Relaxed structures: I4/mmm Ba2SnO4(001) on P4/nmm CaHBr(001)

4 cells of Ba2SnO4(001) on 5 of CaHBr(001), with [100] along [120]; the film is strained by +3.6% and +3.6% in the plane and −2.2% along its normal. The learned potential PET-MAD placed the film on the substrate, for up to three pairs of terminations. DFT then relaxed up to 6 Å on each side of the interface, with the rest of the substrate held and the rest of the film rigid, and the same atoms of each slab alone.

The interface (24 Ba, 30 Br, 30 Ca, 30 H, 48 O and 12 Sn atoms), relaxed in r2SCAN+rVV10:
174
Lattice="3.8405 7.681 0 -7.681 3.8405 0 0 0 56" pbc="T T F"
Br -5.762 3.845 7.39
Br -1.922 3.845 7.39
Br 1.919 3.845 7.39
Br -1.922 7.685 7.39
Br 1.919 7.685 7.39
Ca -3.842 1.923 8.747
Ca -0.001 1.923 8.747
Ca -3.842 5.763 8.747
Ca -0.001 5.763 8.747
Ca -3.842 9.604 8.747
H -0.001 0.002 10.034
H -1.927 1.922 10.033
H -3.841 3.843 10.034
H -0.001 3.843 10.034
H -5.767 5.762 10.033
H -1.927 5.762 10.033
H 1.914 5.762 10.033
H -3.841 7.683 10.034
H -0.001 7.683 10.034
H -1.927 9.603 10.033
Ca -5.767 3.843 11.327
Ca -1.926 3.843 11.327
Ca 1.914 3.843 11.327
Ca -1.926 7.683 11.327
Ca 1.914 7.683 11.327
Br -3.841 1.92 12.628
Br 0 1.92 12.628
Br -3.84 5.761 12.628
Br 0 5.761 12.628
Br -3.841 9.601 12.628
Br -5.761 3.84 15.299
Br -1.92 3.841 15.299
Br 1.92 3.841 15.299
Br -1.92 7.681 15.299
Br 1.92 7.681 15.299
Ca -3.841 1.92 16.61
Ca 0 1.92 16.61
Ca -3.84 5.761 16.61
Ca 0 5.761 16.61
Ca -3.841 9.601 16.61
H 0 0 17.903
H -1.92 1.92 17.903
H -3.841 3.84 17.903
H 0 3.84 17.903
H -5.761 5.761 17.903
H -1.92 5.761 17.903
H 1.92 5.761 17.903
H -3.841 7.681 17.903
H 0 7.681 17.903
H -1.92 9.601 17.903
Ca -5.761 3.84 19.196
Ca -1.92 3.841 19.196
Ca 1.92 3.841 19.196
Ca -1.92 7.681 19.196
Ca 1.92 7.681 19.196
Br -3.841 1.92 20.508
Br 0 1.92 20.508
Br -3.84 5.761 20.508
Br 0 5.761 20.508
Br -3.841 9.601 20.508
Br -5.761 3.84 23.179
Br -1.92 3.841 23.179
Br 1.92 3.841 23.179
Br -1.92 7.681 23.179
Br 1.92 7.681 23.179
Ca -0.007 1.919 24.486
Ca -3.837 5.764 24.487
Ca -0.002 5.764 24.497
Ca -3.842 9.6 24.481
Ca 0.002 9.597 24.488
H -1.924 1.917 25.778
H -3.84 3.842 25.771
H -0.005 3.838 25.777
H -5.766 5.761 25.759
H -1.924 5.765 25.783
H 1.922 5.762 25.783
H -3.839 7.689 25.77
H 0 7.685 25.793
H 3.836 7.672 25.77
H -1.918 9.599 25.778
Ca -5.764 3.846 27.029
Ca -5.758 7.669 27.043
Ca -1.931 3.838 27.066
Ca -1.932 7.691 27.082
Ca 1.933 7.682 27.083
Br -3.837 1.945 28.411
Br -0.002 1.894 28.4
Br 0 5.748 28.366
Br -3.867 5.78 28.394
Br -3.829 9.597 28.425
O 0.362 2.826 31.579
O -3.327 5.002 31.581
O 2.4 6.977 31.565
O -1.583 8.539 31.566
Ba -2.383 1.963 31.733
Ba -6.393 3.963 31.721
Ba -4.29 7.706 31.723
Ba -0.608 5.873 31.759
O -4.387 2.949 33.461
O 1.391 4.883 33.478
Sn 0.431 2.962 33.581
O -1.495 3.91 33.599
Sn -3.421 4.865 33.581
O -5.335 5.831 33.573
Sn 2.341 6.799 33.571
O 0.419 7.762 33.593
Sn -1.502 8.72 33.57
O -3.421 9.683 33.556
O -0.528 1.037 33.688
O -2.468 6.795 33.702
Ba -2.487 2.008 35.46
Ba -6.271 3.898 35.459
Ba -0.509 5.823 35.463
Ba -4.405 7.777 35.458
O 0.479 3.046 35.614
O -3.468 4.773 35.613
O 2.309 6.715 35.608
O -1.471 8.81 35.607
O -2.458 1.994 38.033
O -6.299 3.914 38.033
O -0.538 5.834 38.033
O -4.379 7.754 38.033
Ba 0.422 2.957 38.191
Ba -3.419 4.877 38.191
Ba 2.342 6.797 38.191
Ba -1.498 8.718 38.191
O -0.538 1.036 40.07
Sn -2.458 1.995 40.07
O -4.379 2.956 40.07
Sn -6.299 3.916 40.07
O -1.498 3.915 40.07
O 1.382 4.876 40.07
O -5.339 5.836 40.07
Sn -0.538 5.836 40.07
O -2.458 6.796 40.07
Sn -4.379 7.756 40.07
O 0.422 7.756 40.07
O -3.418 9.676 40.07
Ba 0.422 2.957 41.947
Ba -3.418 4.877 41.947
Ba 2.343 6.798 41.947
Ba -1.498 8.718 41.947
O -2.458 1.994 42.107
O -6.299 3.915 42.107
O -0.538 5.835 42.107
O -4.379 7.755 42.107
O 0.421 2.96 44.517
O -3.419 4.881 44.517
O 2.341 6.801 44.517
O -1.499 8.721 44.517
Ba -2.463 1.996 44.676
Ba -6.304 3.917 44.676
Ba -0.543 5.837 44.676
Ba -4.384 7.757 44.676
O -0.54 1.04 46.551
O -4.381 2.961 46.551
Sn 0.422 2.96 46.554
O -1.502 3.916 46.55
Sn -3.418 4.88 46.554
O 1.38 4.881 46.551
O -5.342 5.836 46.55
O -2.461 6.801 46.551
Sn 2.342 6.801 46.554
O 0.419 7.757 46.55
Sn -1.498 8.721 46.554
O -3.422 9.677 46.55
Ba -2.456 1.999 48.417
Ba -6.297 3.919 48.417
Ba -0.536 5.84 48.417
Ba -4.377 7.76 48.417
O 0.419 2.957 48.563
O -3.422 4.877 48.563
O 2.339 6.797 48.563
O -1.502 8.717 48.563

The strained slab of I4/mmm Ba2SnO4(001) alone (24 Ba, 48 O and 12 Sn atoms), relaxed in r2SCAN+rVV10:
84
Lattice="3.8405 7.681 0 -7.681 3.8405 0 0 0 30.24" pbc="T T F"
O 0.31 2.777 6.627
O -3.328 5.058 6.628
O 2.425 6.979 6.627
O -1.608 8.531 6.627
Ba -2.371 1.955 6.778
Ba -6.413 3.966 6.778
Ba -0.648 5.884 6.777
Ba -4.289 7.712 6.778
O -4.391 2.957 8.493
O 1.37 4.878 8.498
Sn 0.413 2.963 8.626
O -1.51 3.917 8.636
Sn -3.433 4.872 8.626
O -5.35 5.837 8.62
Sn 2.327 6.793 8.625
O 0.41 7.758 8.626
Sn -1.508 8.723 8.625
O -3.431 9.678 8.63
O -0.55 1.037 8.763
O -2.471 6.797 8.768
Ba -2.503 2.011 10.509
Ba -6.279 3.903 10.509
Ba -0.518 5.824 10.508
Ba -4.423 7.773 10.508
O 0.469 3.056 10.658
O -3.489 4.773 10.658
O 2.277 6.696 10.657
O -1.454 8.822 10.657
O -2.467 1.992 13.08
O -6.308 3.913 13.08
O -0.547 5.833 13.08
O -4.387 7.753 13.08
Ba 0.413 2.956 13.238
Ba -3.428 4.876 13.238
Ba 2.333 6.796 13.238
Ba -1.507 8.716 13.238
O -0.547 1.034 15.117
Sn -2.467 1.994 15.117
O -4.387 2.955 15.117
Sn -6.308 3.914 15.117
O -1.507 3.914 15.118
O 1.373 4.875 15.117
O -5.347 5.835 15.118
Sn -0.547 5.835 15.117
O -2.467 6.795 15.117
Sn -4.387 7.755 15.117
O 0.413 7.755 15.118
O -3.427 9.675 15.118
Ba 0.414 2.956 16.994
Ba -3.427 4.876 16.994
Ba 2.334 6.796 16.994
Ba -1.507 8.717 16.994
O -2.467 1.993 17.154
O -6.308 3.913 17.154
O -0.547 5.834 17.154
O -4.388 7.754 17.154
O 0.412 2.959 19.564
O -3.428 4.879 19.564
O 2.333 6.8 19.564
O -1.508 8.72 19.564
Ba -2.472 1.995 19.723
Ba -6.313 3.915 19.723
Ba -0.552 5.836 19.723
Ba -4.392 7.756 19.723
O -0.549 1.039 21.598
O -4.39 2.959 21.598
Sn 0.413 2.959 21.601
O -1.51 3.915 21.598
Sn -3.427 4.879 21.601
O 1.371 4.88 21.598
O -5.351 5.835 21.598
O -2.469 6.8 21.598
Sn 2.334 6.799 21.601
O 0.41 7.755 21.598
Sn -1.507 8.72 21.601
O -3.43 9.676 21.598
Ba -2.465 1.998 23.464
Ba -6.306 3.918 23.464
Ba -0.545 5.838 23.464
Ba -4.385 7.759 23.464
O 0.41 2.955 23.61
O -3.431 4.876 23.61
O 2.33 6.796 23.61
O -1.51 8.716 23.61
